Relaxed surfaces of GeTi7O16 (Pmmm)

Miller indices refer to the conventional cell with roughly a = 6.4 Å, b = 6.4 Å, c = 5.9 Å. A slab's termination, or an adsorbate's site, needn't be the most stable one. Unless it was free, the lattice is the bulk crystal's, which may come from another functional.

A (100) slab (2 Ge, 32 O and 14 Ti atoms), relaxed in r2SCAN with the first 20 atoms held:
48
Lattice="5.8934 0 0 0 6.4708 0 0 0 26.9588" pbc="T T F"
Ti 1.471 0 11.85
Ti 4.423 0 11.85
O 1.475 1.969 11.85
O 4.418 1.969 11.85
Ti 0 3.235 11.85
Ti 2.947 3.235 11.85
O 1.475 4.501 11.85
O 4.418 4.501 11.85
O 0 0 13.143
O 2.947 0 13.115
O 0 3.235 13.815
O 2.947 3.235 13.824
Ge 0 0 15.083
Ti 2.947 0 15.083
O 1.427 1.246 15.083
O 4.466 1.246 15.083
Ti 1.464 3.235 15.083
Ti 4.429 3.235 15.083
O 1.427 5.225 15.083
O 4.466 5.225 15.083
O 0 3.235 7.389
O 2.947 3.235 7.419
O 1.415 1.183 8.452
O 4.479 1.183 8.452
Ti 1.456 3.235 8.478
Ti 4.438 3.235 8.478
O 1.415 5.287 8.452
O 4.479 5.287 8.452
Ge 0 0 8.744
Ti 2.947 0 8.731
O 0 3.235 9.929
O 2.947 3.235 9.936
O 2.947 0 10.533
O 0 0 10.552
O 0 3.235 16.39
O 2.947 3.235 16.379
O 0 0 16.971
O 2.947 0 16.969
Ti 0 3.235 18.216
Ti 2.947 3.235 18.213
Ti 1.467 0 18.43
Ti 4.426 0 18.43
O 1.475 2.03 18.501
O 4.418 2.03 18.501
O 1.475 4.441 18.501
O 4.418 4.441 18.501
O 0 0 19.508
O 2.947 0 19.498

A (332) slab (8 Ge, 128 O and 56 Ti atoms), relaxed in r2SCAN:
192
Lattice="9.1472 0 0 -0.0076 19.9063 0 0 0 24.4496" pbc="T T F"
O 0.966 1.401 7.245
O 3.98 4.207 7.207
O 1.314 6.242 7.247
O 5.782 6.275 7.248
O 2.934 9.229 7.191
O 7.469 9.232 7.197
O 3.963 14.045 7.245
O 8.585 14.21 7.17
O 2.847 19.221 7.203
O 5.639 1.264 7.291
O 8.485 4.387 7.326
O 1.09 11.239 7.263
O 1.31 16.234 7.271
O 5.67 16.182 7.316
O 7.356 19.073 7.261
O 5.565 11.236 7.362
Ti 2.291 7.642 7.835
Ti 6.866 7.616 7.819
Ti 0.059 12.629 7.832
Ti 4.607 2.644 7.886
Ti 9.089 2.78 7.912
Ge 4.642 12.575 7.95
Ti 6.73 17.514 7.947
Ti 2.254 17.657 7.908
Ti 2.015 0.471 8.388
Ti 4.743 5.362 8.435
Ti 2.158 10.338 8.427
Ti 0.204 15.336 8.411
Ti 6.673 0.362 8.493
Ge 0.298 5.439 8.485
Ti 6.757 10.323 8.498
Ti 4.634 15.247 8.507
O 8.258 6.865 8.72
O 7.816 11.918 8.741
O 8.207 16.844 8.75
O 3.202 1.933 8.787
O 7.751 1.95 8.802
O 3.653 6.92 8.78
O 3.266 11.892 8.799
O 1.078 3.778 8.945
O 1.266 8.661 8.919
O 1.062 13.647 8.934
O 3.628 16.932 8.874
O 1.16 18.681 8.905
O 5.606 3.685 8.968
O 5.89 8.612 8.963
O 5.638 13.616 8.989
O 5.729 18.588 9.032
O 5.753 1.222 10.127
O 1.184 1.296 10.091
O 3.233 4.546 10.1
O 1.03 6.208 10.06
O 5.617 6.19 10.129
O 3.663 9.501 10.065
O 8.219 9.576 10.06
O 5.851 11.181 10.142
O 3.249 14.522 10.059
O 7.813 14.509 10.088
O 1.074 16.207 10.093
O 5.601 16.216 10.145
O 3.574 19.411 10.123
O 8.162 19.48 10.077
O 7.746 4.483 10.175
O 1.26 11.177 10.16
Ti 9.116 7.944 10.339
Ge 4.561 17.779 10.336
Ti 6.795 2.847 10.424
Ti 2.263 2.885 10.38
Ti 4.593 7.837 10.367
Ti 2.286 12.797 10.374
Ti 6.909 12.832 10.366
Ti -0.007 17.807 10.36
Ti 4.558 10.487 11.335
Ti 2.352 15.483 11.344
Ti 4.475 0.456 11.365
Ti 9.06 0.529 11.365
Ti 2.336 5.506 11.361
Ti 6.887 5.503 11.389
Ge 0.014 10.51 11.433
Ti 6.935 15.458 11.387
O 8.136 2.196 11.546
O 3.277 7.162 11.536
O 7.838 7.172 11.484
O 8.227 12.11 11.48
O 3.612 12.162 11.528
O 3.297 17.126 11.532
O 7.833 17.149 11.507
O 3.594 2.227 11.577
O 5.519 8.804 11.634
O 0.945 8.851 11.63
O 1.381 13.792 11.63
O 0.913 18.779 11.631
O 1.344 3.839 11.651
O 5.839 3.796 11.718
O 5.975 13.771 11.669
O 5.474 18.713 11.655
O 7.886 9.805 12.732
O 3.632 4.751 12.82
O 8.205 4.797 12.816
O 3.233 9.763 12.798
O 3.657 14.728 12.819
O 8.243 14.795 12.795
O 3.189 19.716 12.82
O 7.742 19.737 12.78
O 0.965 1.439 12.921
O 1.3 6.439 12.913
O 0.984 11.374 12.872
O 5.589 11.405 12.904
O 1.273 16.382 12.918
O 5.884 16.359 12.942
O 5.497 1.491 12.97
Ge 4.564 3.091 13.017
O 5.887 6.429 12.966
Ti 0.02 3.115 13.114
Ti 2.241 8.095 13.088
Ti 6.838 8.098 13.061
Ti 0.102 13.146 13.085
Ti 4.664 13.072 13.085
Ti 2.218 18.024 13.106
Ti 6.782 18.05 13.062
Ti 6.93 10.754 14.026
Ti 2.291 0.805 14.076
Ti 6.816 0.769 14.084
Ti 4.609 5.657 14.111
Ti 9.132 5.764 14.083
Ti 2.315 10.716 14.069
Ge 0.009 15.729 14.114
Ti 4.577 15.7 14.09
O 3.318 2.424 14.29
O 7.873 2.42 14.308
O 8.108 7.411 14.321
O 1.344 9.056 14.349
O 5.979 9.118 14.274
O 7.971 12.379 14.323
O 0.996 14.096 14.327
O 8.116 17.291 14.305
O 5.506 4.025 14.389
O 0.915 4.101 14.385
O 3.547 7.394 14.389
O 3.393 12.306 14.358
O 5.555 14.028 14.373
O 3.496 17.3 14.357
O 1.321 18.986 14.39
O 5.904 18.998 14.362
O 7.988 14.919 15.418
O 3.312 4.94 15.531
O 7.835 4.989 15.487
O 3.5 9.823 15.504
O 8.119 9.916 15.482
O 3.41 14.827 15.544
O 3.508 19.861 15.515
O 8.079 19.892 15.46
O 5.974 11.651 15.647
O 0.942 16.576 15.575
O 1.311 1.71 15.651
O 5.909 1.683 15.709
O 0.924 6.681 15.67
O 5.466 6.736 15.729
O 1.376 11.669 15.663
O 5.51 16.664 15.7
Ti 9.083 18.261 15.943
Ti 2.42 3.263 16.023
Ti 6.967 3.278 15.952
Ge 4.28 8.162 15.965
Ti 8.981 8.24 16.015
Ti 7.052 13.239 15.956
Ti 4.366 18.171 16.039
Ti 2.562 13.13 16.062
Ge 9.083 1.026 16.5
Ti 4.635 10.822 16.537
Ti 2.316 15.851 16.542
Ti 6.987 15.993 16.502
Ti 4.519 0.972 16.618
Ti 2.286 5.96 16.614
Ti 6.858 5.986 16.631
Ti 9.118 10.958 16.564
O 8.159 2.365 17.088
O 5.239 9.214 17.123
O 8.047 17.326 17.133
O 3.487 2.362 17.187
O 7.943 7.327 17.202
O 3.263 7.36 17.203
O 0.598 9.394 17.243
O 3.611 12.2 17.204
O 8.085 12.337 17.159
O 1.723 14.287 17.246
O 6.361 14.434 17.189
O 3.26 17.273 17.178
O 0.607 19.462 17.204
O 1.644 4.373 17.259
O 6.256 4.369 17.252
O 5.132 19.298 17.28

A (110) slab (3 Ge, 48 O and 21 Ti atoms), relaxed in r2SCAN with the first 32 atoms held:
72
Lattice="5.8934 0 0 0 9.1472 0 0 0 27.9439" pbc="T T F"
O 0 3.177 11.428
O 2.947 3.171 11.422
O 2.947 7.749 11.427
O 0 7.769 11.447
O 1.427 0.874 11.938
O 4.466 0.874 11.938
O 1.475 5.462 11.924
O 4.418 5.462 11.924
Ti 0 4.566 12.818
Ti 2.947 4.566 12.818
Ge 0 9.14 12.818
Ti 2.947 9.14 12.818
O 1.475 3.67 13.713
O 4.418 3.67 13.713
O 1.427 8.258 13.699
O 4.466 8.258 13.699
O 0 1.363 14.19
O 2.947 1.383 14.21
O 0 5.955 14.209
O 2.947 5.962 14.215
Ti 1.471 2.277 15.105
Ti 4.423 2.277 15.105
Ti 1.464 6.851 15.105
Ti 4.429 6.851 15.105
O 0 3.192 16.02
O 2.947 3.172 16
O 0 7.747 16.002
O 2.947 7.74 15.995
O 1.475 0.884 16.497
O 4.418 0.884 16.497
O 1.427 5.444 16.512
O 4.466 5.444 16.512
O 1.475 0.604 7.279
O 4.419 0.604 7.279
O 1.409 5.163 7.341
O 4.484 5.163 7.341
Ti 2.947 4.739 8.22
Ti 0 0.108 8.259
Ti 2.947 0.117 8.26
Ge 0 4.63 8.382
O 1.397 3.537 9.093
O 4.497 3.537 9.093
O 1.479 8.092 9.07
O 4.414 8.092 9.07
O 0 1.316 9.645
O 2.947 1.354 9.635
O 2.947 5.903 9.639
O 0 5.892 9.68
Ti 1.465 2.319 10.538
Ti 4.428 2.319 10.538
Ti 1.468 6.912 10.519
Ti 4.425 6.912 10.519
Ti 2.947 4.656 17.341
Ti 0 0.041 17.421
Ti 2.947 0.048 17.42
Ge 0 4.556 17.394
O 1.421 3.604 18.233
O 4.472 3.604 18.233
O 1.477 8.175 18.281
O 4.416 8.175 18.281
O 2.947 5.74 18.834
O 0 5.759 18.786
O 0 1.217 18.857
O 2.947 1.234 18.851
Ti 1.469 2.424 19.634
Ti 4.425 2.424 19.634
Ti 1.469 6.909 19.623
Ti 4.425 6.909 19.623
O 0 2.915 20.617
O 2.947 2.958 20.585
O 0 7.365 20.621
O 2.947 7.394 20.606

A (010) slab (2 Ge, 32 O and 14 Ti atoms), relaxed in r2SCAN with the first 20 atoms held:
48
Lattice="5.8934 0 0 0 6.4654 0 0 0 26.918" pbc="T T F"
Ti 1.464 0 11.831
Ti 4.429 0 11.831
O 0 1.267 11.831
O 2.947 1.258 11.831
Ti 0 3.233 11.831
Ti 2.947 3.233 11.831
O 0 5.198 11.831
O 2.947 5.207 11.831
O 1.475 3.233 13.097
O 4.418 3.233 13.097
O 1.427 0 13.821
O 4.466 0 13.821
Ge 0 0 15.067
Ti 2.947 0 15.067
O 0 1.939 15.067
O 2.947 1.967 15.067
Ti 1.471 3.233 15.067
Ti 4.423 3.233 15.067
O 0 4.526 15.067
O 2.947 4.498 15.067
O 1.418 0 7.408
O 4.475 0 7.408
Ti 2.947 0 8.348
O 2.947 2.027 8.428
O 2.947 4.438 8.428
O 0 2.003 8.462
O 0 4.462 8.462
Ge 0 0 8.574
Ti 1.475 3.233 8.708
Ti 4.418 3.233 8.708
O 1.402 0 9.903
O 4.492 0 9.903
O 1.478 3.233 10.534
O 4.415 3.233 10.534
O 1.406 0 16.341
O 4.488 0 16.341
O 1.472 3.233 16.98
O 4.422 3.233 16.98
Ti 1.465 0 18.17
Ti 4.428 0 18.17
O 2.947 1.204 18.443
Ti 0 3.233 18.444
Ti 2.947 3.233 18.436
O 2.947 5.261 18.443
O 0 1.204 18.483
O 0 5.262 18.483
O 1.476 3.233 19.516
O 4.418 3.233 19.516
